Relaxed structures from a DFT study of N on O's site in amorphous Ga-Zn oxide (Ga:Zn = 1:1)

They can include metastable forms and reference structures, such as a clean host or a free molecule. Learned potentials proposed many of the starting structures, and made any amorphous part.

A periodic cell (Ga36NO89Zn36, charge +1), relaxed in r2SCAN:
162
Lattice="12.6629 0 0 0 12.6629 0 0 0 12.6629" pbc="T T T"
Zn 4.134 6.504 0.014
O 12.033 12.053 0.049
Ga 1.293 5.191 0.096
O 0.983 7.001 0.228
Ga 0.594 10.695 0.319
O 6.543 1.549 0.434
Ga 3.629 9.923 0.423
Zn 7.659 12.45 0.386
Zn 2.404 0.522 0.479
O 9.257 0.863 0.459
O 2.341 11.213 0.529
O 3.628 2.061 0.67
Ga 10.875 0.397 1.142
Ga 12.295 7.905 1.083
O 11.883 1.956 1.23
O 7.922 3.754 1.294
O 0.441 4.163 1.421
O 8.841 6.348 1.37
Ga 6.972 6.319 1.453
Ga 7.689 9.47 1.512
Ga 9.512 4.569 1.609
O 0.369 9.5 1.694
O 7.065 11.169 1.683
O 4.173 6.37 2.045
O 6.518 8.096 1.984
O 3.725 9.246 2.095
O 1.403 0.597 2.168
Zn 6.85 2.511 2.246
Ga 0.64 2.343 2.441
O 11.573 6.907 2.391
Ga 3.824 2.134 2.5
O 9.302 9.176 2.461
O 10.503 12.173 2.706
Ga 4.849 7.965 2.769
O 4.254 0.342 2.892
Zn 1.864 9.29 2.916
O 10.548 4.228 3.029
Zn 12.271 5.188 2.977
Zn 9.802 7.311 3.003
O 2.328 3.004 3.097
O 6.466 5.594 3.093
Zn 6.075 12.147 3.09
Ga 4.664 5.017 3.241
N 5.232 3.136 3.288
Ga 2.536 12.513 3.406
O 7.357 1.055 3.516
Ga 10.129 10.489 3.451
Zn 9.153 0.366 3.865
O 2.474 10.776 4
O 12.553 2.483 4.176
O 1.354 8.093 4.333
O 8.905 6.407 4.384
Ga 7.571 5.24 4.558
O 4.807 8.221 4.584
O 11.493 10.019 4.582
O 5.96 10.937 4.568
O 8.891 11.224 4.636
Zn 10.218 3.266 4.682
O 8.131 3.508 4.73
O 3.688 5.31 4.748
O 5.258 2.707 4.765
Zn 1.551 3.456 4.843
O 0.623 5.245 4.782
Zn 4.245 10.196 4.829
O 2.187 0.579 5.066
Ga 7.052 2.074 5.088
Zn 2.247 6.553 5.06
Ga 12.458 8.55 5.139
Zn 12.314 1 5.279
O 10.217 1.314 5.316
O 11.195 7.254 5.39
Ga 7.473 10.5 5.536
Ga 6.11 7.684 5.814
O 7.705 8.653 5.759
Zn 1.728 11.385 5.777
Zn 3.641 1.365 5.99
Ga 11.971 5.692 6.017
O 6.533 5.879 5.98
Zn 9.266 7.45 5.954
Zn 4.334 4.291 6.187
O 10.795 4.308 6.261
O 0.057 12.145 6.347
O 2.656 3.066 6.419
O 7.563 0.959 6.462
O 3.265 10.46 6.543
Zn 11.325 10.732 6.451
Ga 9.405 0.656 6.866
O 12.596 9.197 6.942
O 2.481 7.051 6.959
O 4.634 0.25 7.117
O 7.138 10.998 7.276
O 5.354 8.21 7.412
Zn 3.36 8.681 7.368
O 9.955 11.628 7.358
O 5.255 3.903 7.72
Ga 9.819 4.743 7.749
O 9.338 6.562 7.726
Ga 6.367 12.635 7.708
O 8.31 3.774 7.845
Zn 6.846 4.998 7.8
O 12.256 6.171 7.783
Zn 0.552 0.105 8.125
O 0.268 2.083 8.073
Ga 1.838 3 8.075
Ga 3.731 11.378 8.12
Ga 12.475 7.945 8.28
Zn 6.592 9.528 8.474
O 9.734 1.303 8.61
Ga 2.285 6.306 8.596
O 2.389 12.479 8.748
O 1.605 4.622 8.863
Zn 5.295 6.909 8.905
Zn 5.149 2.512 8.997
O 6.56 1.203 9.108
Zn 8.122 2.335 9.135
O 3.145 9.694 9.055
O 5.361 11.296 9.069
Zn 11.344 2.282 9.201
Zn 10.249 11.925 9.24
Ga 9.411 7.541 9.273
O 3.128 2.52 9.374
O 10.715 4.3 9.391
O 11.085 8.399 9.436
O 8.152 8.813 9.538
Zn 12.541 5.129 9.601
O 6.847 5.957 9.551
O 3.758 6.102 9.637
O 1.067 7.361 9.564
O 12.121 12.307 9.595
O 5.678 8.49 10.062
Ga 2.809 0.874 10.162
Zn 3.41 4.335 10.467
Ga 4.137 9.27 10.493
O 9.301 6.467 10.839
O 10.119 10.793 10.778
Ga 5.621 11.9 10.783
O 5.181 3.387 10.933
O 8.204 3.485 10.863
Ga 9.645 4.657 10.901
Zn 6.563 4.72 11.002
Ga 11.366 9.494 10.96
Zn 8.322 10.176 10.983
O 4.422 0.619 11.078
O 11.507 2.006 11.144
Zn 7.03 7.558 11.056
Ga 12.431 0.415 11.191
Zn 1.475 8.06 11.308
O 7.341 11.798 11.254
O 1.538 0.88 11.449
O 0.198 4.489 11.43
O 0.485 9.776 11.366
O 4.713 10.56 11.753
O 3.352 8.345 11.978
Ga 5.042 2.03 12.173
O 3.015 5.025 12.232
O 6.185 6.177 12.428
O 7.994 8.82 12.427
Zn 8.355 2.436 12.51
Ga 11.919 3.255 12.511
O 11.063 8.423 12.463
O 10.326 4.258 12.595
Zn 9.453 7.475 12.553

A periodic cell (Ga36NO89Zn36, charge +1), relaxed in HSE06:
162
Lattice="12.6629 0 0 0 12.6629 0 0 0 12.6629" pbc="T T T"
Zn 4.131 6.5 0.029
Ga 1.287 5.189 0.096
O 12.038 12.053 0.05
O 0.973 6.994 0.222
Ga 0.589 10.689 0.318
O 9.268 0.849 0.444
O 6.546 1.553 0.426
Ga 3.616 9.914 0.419
Zn 7.657 12.452 0.377
Zn 2.416 0.515 0.473
O 2.333 11.202 0.527
O 3.646 2.054 0.664
Ga 10.877 0.395 1.14
Ga 12.294 7.9 1.08
O 11.891 1.948 1.233
O 7.94 3.738 1.3
O 0.442 4.155 1.417
O 8.837 6.34 1.371
Ga 6.972 6.331 1.456
Ga 7.695 9.47 1.515
Ga 9.514 4.568 1.609
O 0.372 9.489 1.684
O 7.076 11.167 1.681
O 6.521 8.101 1.989
O 4.19 6.371 2.053
O 3.721 9.23 2.084
O 1.423 0.599 2.162
Zn 6.841 2.515 2.241
Ga 0.649 2.33 2.442
O 11.573 6.9 2.381
Ga 3.827 2.136 2.49
O 9.302 9.18 2.464
O 10.499 12.17 2.701
Ga 4.854 7.97 2.77
O 4.261 0.347 2.877
Zn 1.859 9.288 2.923
O 10.54 4.228 3.033
Zn 12.267 5.181 2.974
Zn 9.804 7.31 2.999
O 2.332 3.002 3.084
O 6.471 5.586 3.085
Zn 6.084 12.145 3.089
Ga 4.67 5.017 3.246
N 5.225 3.136 3.297
Ga 2.553 12.512 3.396
O 7.362 1.064 3.516
Ga 10.128 10.491 3.451
Zn 9.152 0.358 3.868
O 2.487 10.78 3.988
O 12.575 2.467 4.171
O 1.34 8.096 4.342
O 8.895 6.42 4.383
Ga 7.564 5.256 4.557
O 4.825 8.232 4.579
O 11.486 10.015 4.581
O 5.965 10.949 4.576
O 8.888 11.218 4.633
O 5.269 2.713 4.736
Zn 10.183 3.291 4.698
O 8.115 3.525 4.74
O 3.693 5.318 4.745
Zn 1.554 3.448 4.833
O 0.618 5.24 4.789
Zn 4.253 10.199 4.836
O 2.213 0.574 5.05
Ga 7.055 2.079 5.079
Zn 2.233 6.55 5.069
Ga 12.446 8.549 5.146
Zn 12.275 1 5.28
O 10.205 1.322 5.319
O 11.192 7.25 5.391
Ga 7.473 10.507 5.541
Ga 6.11 7.694 5.822
O 7.7 8.664 5.775
Zn 1.742 11.399 5.759
Zn 3.64 1.361 5.998
Ga 11.968 5.694 6.018
O 6.54 5.895 5.979
Zn 9.258 7.445 5.961
Zn 4.323 4.284 6.184
O 10.791 4.318 6.269
O 0.071 12.152 6.344
O 2.653 3.061 6.422
Zn 11.339 10.742 6.448
O 7.563 0.969 6.455
O 3.266 10.466 6.545
Ga 9.398 0.659 6.868
O 12.574 9.186 6.947
O 2.478 7.056 6.963
O 4.636 0.248 7.121
O 7.14 11.01 7.278
O 5.35 8.211 7.416
Zn 3.357 8.688 7.372
O 9.964 11.64 7.351
O 5.259 3.901 7.708
O 9.345 6.564 7.736
Ga 6.367 12.643 7.704
Ga 9.827 4.75 7.761
Zn 6.849 4.993 7.796
O 12.255 6.172 7.779
O 8.321 3.786 7.858
Zn 0.56 0.109 8.129
O 0.277 2.083 8.081
Ga 1.839 3.002 8.078
Ga 3.733 11.379 8.12
Ga 12.458 7.939 8.283
Zn 6.589 9.529 8.47
O 9.735 1.306 8.604
Ga 2.266 6.305 8.589
O 2.4 12.485 8.746
O 1.591 4.623 8.847
Zn 5.282 6.916 8.92
Zn 5.15 2.522 8.997
O 6.563 1.212 9.093
Zn 8.129 2.338 9.136
O 3.144 9.702 9.057
O 5.359 11.291 9.068
Zn 11.35 2.268 9.21
Zn 10.259 11.927 9.236
Ga 9.4 7.535 9.283
O 3.124 2.526 9.377
O 10.718 4.299 9.398
O 11.076 8.384 9.445
O 6.833 5.959 9.549
O 8.142 8.803 9.546
Zn 12.541 5.124 9.606
O 3.739 6.098 9.619
O 1.057 7.362 9.557
O 12.12 12.33 9.6
O 5.665 8.496 10.07
Ga 2.817 0.879 10.158
Zn 3.418 4.344 10.473
Ga 4.13 9.279 10.494
O 9.298 6.455 10.84
O 10.12 10.778 10.761
Ga 5.612 11.889 10.781
O 5.185 3.391 10.935
O 8.214 3.486 10.87
Ga 9.653 4.65 10.907
Zn 6.575 4.722 11.005
Ga 11.358 9.481 10.963
Zn 8.325 10.171 10.989
O 4.432 0.624 11.063
Zn 7.018 7.563 11.056
Ga 12.443 0.417 11.199
O 11.528 2.007 11.154
Zn 1.468 8.057 11.305
O 7.325 11.782 11.257
O 1.55 0.864 11.443
O 0.196 4.487 11.438
O 0.47 9.77 11.371
O 4.691 10.566 11.753
O 3.345 8.35 11.97
Ga 5.051 2.027 12.163
O 3.008 5.03 12.236
O 6.188 6.179 12.437
O 7.995 8.815 12.434
Zn 8.364 2.432 12.518
Ga 11.924 3.255 12.521
O 11.06 8.413 12.465
O 10.331 4.254 12.6
Zn 9.45 7.466 12.55

A periodic cell (Ga36NO89Zn36, net moment 1 μB), relaxed in r2SCAN:
162
Lattice="12.6629 0 0 0 12.6629 0 0 0 12.6629" pbc="T T T"
Zn 4.128 6.54 0.017
Ga 1.303 5.186 0.101
O 12.021 12.054 0.057
O 0.972 6.996 0.214
Ga 0.576 10.686 0.321
O 9.26 0.858 0.446
O 6.544 1.548 0.378
Ga 3.627 9.949 0.443
Zn 7.645 12.467 0.376
Zn 2.338 0.503 0.481
O 2.317 11.214 0.503
O 3.537 2.023 0.574
Ga 12.306 7.901 1.095
Ga 10.867 0.403 1.153
O 11.874 1.961 1.238
O 7.989 3.745 1.269
O 0.434 4.168 1.421
O 8.848 6.371 1.393
Ga 6.977 6.378 1.49
Ga 7.718 9.516 1.524
Ga 9.542 4.593 1.608
O 0.386 9.494 1.705
O 7.085 11.21 1.705
O 4.155 6.511 2.033
O 6.534 8.165 1.994
O 3.751 9.348 2.138
O 1.372 0.58 2.196
Zn 6.865 2.535 2.208
Ga 3.793 2.206 2.397
O 11.581 6.904 2.403
Ga 0.622 2.332 2.461
O 9.322 9.199 2.483
N 5.188 3.384 2.642
O 10.485 12.204 2.729
Ga 4.871 8.054 2.794
O 4.258 0.429 2.862
O 10.556 4.234 3.041
Zn 12.286 5.182 2.995
Zn 9.812 7.324 3.027
Zn 1.876 9.337 2.954
O 2.299 2.989 3.098
O 6.455 5.725 3.15
Zn 6.057 12.206 3.096
Ga 4.641 5.104 3.155
Ga 2.562 12.586 3.439
O 7.315 1.115 3.522
Ga 10.136 10.518 3.481
Zn 9.098 0.396 3.87
O 2.483 10.836 4.017
O 12.552 2.487 4.193
O 1.379 8.098 4.349
O 8.934 6.389 4.403
Ga 7.558 5.258 4.576
O 4.815 8.268 4.613
O 11.505 10.028 4.598
O 5.957 10.981 4.569
O 8.882 11.248 4.648
Zn 10.149 3.291 4.69
O 8.086 3.514 4.73
O 3.734 5.308 4.718
O 0.634 5.243 4.787
Zn 1.573 3.424 4.87
Zn 4.244 10.242 4.862
O 2.266 0.622 5.115
Ga 6.967 2.097 5.148
Zn 2.283 6.532 5.067
Ga 12.479 8.555 5.149
Zn 12.256 1.016 5.288
O 10.199 1.329 5.319
O 5.231 2.588 5.276
O 11.207 7.264 5.403
Ga 7.462 10.521 5.545
O 7.704 8.668 5.748
Ga 6.107 7.695 5.837
Zn 1.769 11.465 5.805
Zn 3.808 1.411 5.929
Ga 11.975 5.686 6.011
O 6.563 5.904 6.017
Zn 9.264 7.46 5.959
Zn 4.416 4.221 6.169
O 10.776 4.319 6.26
O 2.649 3.116 6.445
O 0.065 12.18 6.352
O 7.583 0.918 6.457
Zn 11.364 10.74 6.474
O 3.248 10.446 6.565
Ga 9.397 0.644 6.866
O 2.482 7.048 6.976
O 12.6 9.194 6.956
O 4.605 0.178 7.16
O 7.132 10.996 7.291
O 5.356 8.196 7.446
Zn 3.364 8.678 7.384
O 9.97 11.624 7.358
O 9.338 6.577 7.734
Ga 6.353 12.645 7.702
O 8.281 3.807 7.849
Ga 9.809 4.756 7.753
Zn 6.829 5.041 7.842
O 12.262 6.154 7.782
O 5.086 4.215 7.938
Zn 0.567 0.151 8.132
O 0.279 2.124 8.112
Ga 1.863 3.031 8.086
Ga 3.732 11.377 8.142
Ga 12.464 7.931 8.281
Zn 6.573 9.537 8.5
O 9.725 1.313 8.607
Ga 2.307 6.333 8.627
O 2.366 12.443 8.791
O 1.66 4.642 8.928
Zn 5.285 6.888 8.949
Zn 5.149 2.616 8.975
O 6.525 1.274 9.059
Zn 8.118 2.351 9.13
O 3.145 9.682 9.079
O 5.371 11.262 9.101
Zn 11.339 2.284 9.213
Zn 10.243 11.921 9.239
Ga 9.398 7.549 9.284
O 3.136 2.517 9.385
O 10.717 4.31 9.389
O 11.076 8.405 9.433
O 8.156 8.835 9.543
Zn 12.56 5.122 9.602
O 6.877 6 9.619
O 1.04 7.359 9.574
O 12.101 12.339 9.581
O 3.715 6.239 9.775
O 5.684 8.498 10.093
Ga 2.807 0.879 10.168
Zn 3.414 4.38 10.475
Ga 4.141 9.272 10.516
O 10.126 10.798 10.783
Ga 5.618 11.895 10.799
O 8.221 3.5 10.86
Ga 9.66 4.671 10.907
O 9.335 6.483 10.853
O 5.177 3.423 10.955
Zn 6.571 4.735 11.047
Ga 11.361 9.487 10.961
Zn 8.324 10.19 10.983
O 4.431 0.619 11.053
Zn 7.03 7.571 11.086
Ga 12.408 0.416 11.19
O 11.479 2.01 11.161
O 7.35 11.816 11.239
Zn 1.483 8.066 11.305
O 1.508 0.877 11.435
O 0.23 4.466 11.425
O 0.476 9.777 11.364
O 4.73 10.561 11.784
O 3.339 8.375 12.01
Ga 5.016 2.035 12.159
O 3.035 5.027 12.275
O 8.014 8.848 12.442
Zn 8.363 2.43 12.491
Ga 11.929 3.262 12.517
O 6.196 6.204 12.468
O 11.068 8.438 12.485
O 10.369 4.313 12.595
Zn 9.458 7.486 12.567

A periodic cell (Ga36NO89Zn36, net moment 1 μB), relaxed in HSE06:
162
Lattice="12.6629 0 0 0 12.6629 0 0 0 12.6629" pbc="T T T"
Zn 4.123 6.536 0.027
Ga 1.296 5.187 0.101
O 12.027 12.055 0.059
O 0.963 6.992 0.211
Ga 0.569 10.679 0.318
O 9.271 0.845 0.43
O 6.549 1.55 0.37
Ga 3.612 9.939 0.437
Zn 7.645 12.469 0.367
Zn 2.35 0.493 0.471
O 2.308 11.201 0.498
O 3.554 2.011 0.559
Ga 12.304 7.898 1.093
Ga 10.869 0.401 1.152
O 11.882 1.954 1.242
O 8.007 3.727 1.278
O 0.432 4.163 1.415
O 8.841 6.363 1.394
Ga 6.975 6.389 1.492
Ga 7.722 9.516 1.528
Ga 9.543 4.591 1.61
O 0.388 9.487 1.697
O 7.094 11.209 1.703
O 4.167 6.518 2.037
O 6.538 8.169 2.001
O 3.746 9.337 2.126
O 1.396 0.582 2.189
Zn 6.864 2.531 2.203
Ga 3.788 2.205 2.377
O 11.579 6.899 2.392
Ga 0.629 2.319 2.462
O 9.322 9.204 2.486
N 5.176 3.396 2.622
O 10.479 12.202 2.724
O 4.266 0.438 2.848
Ga 4.874 8.063 2.792
O 10.549 4.234 3.045
Zn 12.282 5.176 2.992
Zn 9.814 7.323 3.022
Zn 1.87 9.339 2.961
O 2.303 2.99 3.081
O 6.456 5.716 3.141
Zn 6.066 12.205 3.097
Ga 4.639 5.115 3.159
Ga 2.58 12.587 3.43
O 7.318 1.123 3.529
Ga 10.134 10.521 3.481
Zn 9.098 0.39 3.88
O 2.497 10.841 4.005
O 12.576 2.472 4.189
O 8.922 6.401 4.401
O 1.364 8.103 4.356
Ga 7.551 5.272 4.574
O 4.832 8.278 4.606
O 11.5 10.027 4.595
O 5.962 10.992 4.579
O 8.88 11.243 4.646
Zn 10.119 3.313 4.705
O 8.07 3.529 4.739
O 3.733 5.312 4.716
O 0.627 5.241 4.791
Zn 1.58 3.419 4.859
Zn 4.251 10.244 4.869
O 2.293 0.62 5.099
Zn 2.268 6.53 5.079
Ga 6.968 2.1 5.151
Ga 12.466 8.555 5.155
Zn 12.232 1.018 5.292
O 10.193 1.337 5.324
O 5.239 2.584 5.28
O 11.203 7.262 5.401
Ga 7.462 10.527 5.553
Ga 6.107 7.705 5.843
O 7.698 8.679 5.763
Zn 1.787 11.48 5.79
Zn 3.821 1.407 5.931
Ga 11.97 5.689 6.01
O 6.571 5.922 6.015
Zn 9.254 7.454 5.966
Zn 4.411 4.206 6.166
O 10.771 4.33 6.266
O 2.645 3.111 6.446
O 0.082 12.187 6.352
O 7.59 0.923 6.455
Zn 11.379 10.751 6.47
O 3.251 10.451 6.568
Ga 9.397 0.647 6.871
O 2.476 7.055 6.982
O 12.579 9.183 6.96
O 4.611 0.174 7.169
O 7.135 11.007 7.295
O 5.351 8.197 7.447
Zn 3.361 8.684 7.39
O 9.982 11.635 7.354
O 9.343 6.579 7.744
Ga 6.357 12.652 7.7
Ga 9.819 4.764 7.765
Zn 6.836 5.038 7.836
O 12.258 6.155 7.776
O 8.295 3.818 7.859
O 5.094 4.22 7.931
Zn 0.574 0.152 8.139
O 0.286 2.122 8.118
Ga 1.863 3.031 8.086
Ga 3.736 11.377 8.143
Ga 12.447 7.925 8.283
Zn 6.568 9.536 8.498
O 9.729 1.317 8.605
Ga 2.288 6.329 8.621
O 2.377 12.448 8.79
O 1.646 4.641 8.913
O 6.529 1.285 9.043
Zn 5.146 2.625 8.974
Zn 5.273 6.887 8.958
Zn 8.127 2.354 9.128
O 3.142 9.688 9.082
O 5.367 11.252 9.103
Zn 11.347 2.273 9.223
Zn 10.254 11.924 9.236
Ga 9.387 7.543 9.294
O 3.132 2.522 9.386
O 10.72 4.312 9.397
O 11.066 8.39 9.442
Zn 12.56 5.123 9.609
O 6.866 6.002 9.617
O 1.026 7.355 9.568
O 8.145 8.824 9.552
O 12.1 12.362 9.589
O 3.696 6.233 9.759
O 5.67 8.497 10.098
Ga 2.815 0.882 10.163
Zn 3.418 4.386 10.479
Ga 4.135 9.276 10.515
O 10.127 10.782 10.767
Ga 5.61 11.88 10.798
O 8.23 3.501 10.866
Ga 9.667 4.667 10.913
O 9.329 6.473 10.856
O 4.442 0.618 11.038
O 5.18 3.425 10.957
Zn 6.581 4.735 11.047
Ga 11.353 9.473 10.964
Zn 8.328 10.183 10.991
Zn 7.02 7.573 11.083
Ga 12.419 0.421 11.2
O 11.501 2.014 11.172
O 7.335 11.798 11.244
Zn 1.473 8.063 11.301
O 1.521 0.863 11.428
O 0.223 4.471 11.434
O 0.461 9.77 11.368
O 4.711 10.562 11.783
O 3.331 8.377 12.001
Ga 5.027 2.029 12.146
O 3.025 5.032 12.277
Zn 8.373 2.428 12.497
Ga 11.934 3.264 12.53
O 6.198 6.205 12.475
O 11.065 8.429 12.486
O 8.015 8.843 12.451
O 10.37 4.307 12.6
Zn 9.454 7.479 12.568

A periodic cell (Ga36NO89Zn36, charge -1), relaxed in r2SCAN:
162
Lattice="12.6629 0 0 0 12.6629 0 0 0 12.6629" pbc="T T T"
Ga 1.302 5.181 0.086
Zn 4.141 6.515 0.074
O 12.013 12.035 0.054
O 0.955 6.989 0.195
O 6.542 1.513 0.342
Ga 0.565 10.665 0.323
O 9.27 0.812 0.396
Zn 7.626 12.456 0.372
Zn 2.287 0.46 0.501
O 3.44 1.961 0.527
Ga 3.64 9.945 0.454
O 2.305 11.182 0.506
Ga 10.859 0.39 1.145
Ga 12.306 7.893 1.097
O 11.863 1.954 1.238
O 8.067 3.684 1.29
O 0.438 4.162 1.406
O 8.848 6.356 1.406
Ga 6.972 6.361 1.52
Ga 7.72 9.515 1.538
Ga 9.577 4.582 1.61
O 0.386 9.482 1.716
O 7.089 11.209 1.721
O 6.544 8.164 2.009
O 4.143 6.553 2.055
O 1.312 0.521 2.222
Zn 6.782 2.612 2.216
N 5.14 3.526 2.214
O 3.78 9.38 2.159
Ga 3.832 2.299 2.327
O 11.586 6.897 2.406
Ga 0.612 2.292 2.47
O 9.329 9.195 2.494
O 10.476 12.204 2.728
Ga 4.88 8.059 2.817
O 4.264 0.489 2.855
Zn 12.312 5.174 2.988
Zn 9.816 7.312 3.034
Zn 1.895 9.373 2.959
O 2.281 2.926 3.099
O 10.581 4.245 3.055
Ga 4.649 5.038 3.082
Zn 6.042 12.249 3.089
O 6.455 5.753 3.188
Ga 2.583 12.645 3.444
O 7.311 1.144 3.514
Ga 10.139 10.52 3.487
Zn 9.08 0.403 3.86
O 2.504 10.876 4.013
O 12.542 2.49 4.202
O 1.398 8.112 4.345
O 8.944 6.385 4.419
Ga 7.558 5.26 4.592
O 4.825 8.293 4.635
O 11.514 10.029 4.599
O 5.965 11.01 4.565
Zn 10.165 3.285 4.69
O 3.746 5.288 4.676
O 8.889 11.254 4.653
O 8.107 3.524 4.761
O 0.646 5.249 4.779
Zn 1.596 3.427 4.855
Zn 4.253 10.269 4.864
Zn 2.32 6.531 5.035
O 2.27 0.64 5.136
Ga 6.975 2.105 5.147
Ga 12.494 8.555 5.147
Zn 12.266 1.019 5.299
O 10.207 1.321 5.318
O 5.266 2.581 5.402
O 11.219 7.268 5.402
Ga 7.461 10.532 5.544
O 7.71 8.678 5.748
Ga 6.115 7.7 5.848
Zn 1.784 11.479 5.799
Zn 3.821 1.421 5.942
Ga 11.985 5.685 6.003
O 6.578 5.913 6.045
Zn 9.27 7.466 5.963
Zn 4.431 4.238 6.16
O 10.786 4.318 6.265
O 7.597 0.902 6.446
O 2.649 3.133 6.445
O 0.074 12.18 6.359
Zn 11.376 10.741 6.475
O 3.246 10.443 6.569
Ga 9.402 0.634 6.861
O 2.484 7.053 6.954
O 12.603 9.192 6.958
O 4.604 0.153 7.158
O 7.129 10.998 7.293
Zn 3.372 8.677 7.382
O 9.971 11.612 7.355
O 5.364 8.201 7.459
O 9.343 6.579 7.736
Ga 6.355 12.655 7.688
Ga 9.812 4.758 7.752
O 12.26 6.154 7.777
O 8.283 3.813 7.864
Zn 6.819 5.033 7.864
O 5.061 4.245 7.962
Zn 0.583 0.15 8.14
O 0.279 2.121 8.111
Ga 1.865 3.032 8.083
Ga 3.735 11.374 8.15
Ga 12.461 7.928 8.28
Zn 6.569 9.549 8.515
O 9.726 1.307 8.605
Ga 2.307 6.337 8.605
O 2.376 12.447 8.805
O 1.657 4.65 8.908
O 6.525 1.286 9.039
Zn 5.146 2.631 8.992
Zn 5.295 6.889 8.961
Zn 8.123 2.35 9.138
O 3.147 9.676 9.083
O 5.369 11.255 9.116
Zn 11.339 2.278 9.212
Zn 10.233 11.906 9.236
Ga 9.389 7.54 9.293
O 3.125 2.522 9.389
O 10.718 4.307 9.39
O 11.073 8.393 9.435
O 8.158 8.835 9.541
Zn 12.563 5.115 9.596
O 6.88 5.999 9.645
O 1.042 7.362 9.565
O 12.089 12.327 9.566
O 3.707 6.259 9.759
O 5.689 8.502 10.109
Ga 2.815 0.885 10.19
Zn 3.428 4.398 10.46
Ga 4.148 9.284 10.525
O 10.126 10.785 10.78
Ga 5.617 11.926 10.804
O 8.227 3.494 10.872
Ga 9.665 4.663 10.916
O 9.345 6.478 10.859
O 4.454 0.659 11.036
O 5.17 3.433 10.963
Ga 11.356 9.47 10.965
Zn 8.32 10.183 10.987
Zn 6.572 4.73 11.081
Zn 7.02 7.569 11.114
Ga 12.393 0.395 11.181
O 11.48 2 11.159
O 7.352 11.805 11.227
Zn 1.504 8.058 11.298
O 1.49 0.829 11.426
O 0.247 4.441 11.406
O 0.47 9.759 11.365
O 4.725 10.582 11.789
O 3.347 8.38 12.018
Ga 4.985 2.082 12.224
O 3.025 5.054 12.245
Zn 8.336 2.395 12.502
Ga 11.941 3.253 12.514
O 6.213 6.211 12.486
O 11.056 8.438 12.497
O 8.019 8.848 12.452
O 10.41 4.345 12.592
Zn 9.451 7.472 12.58
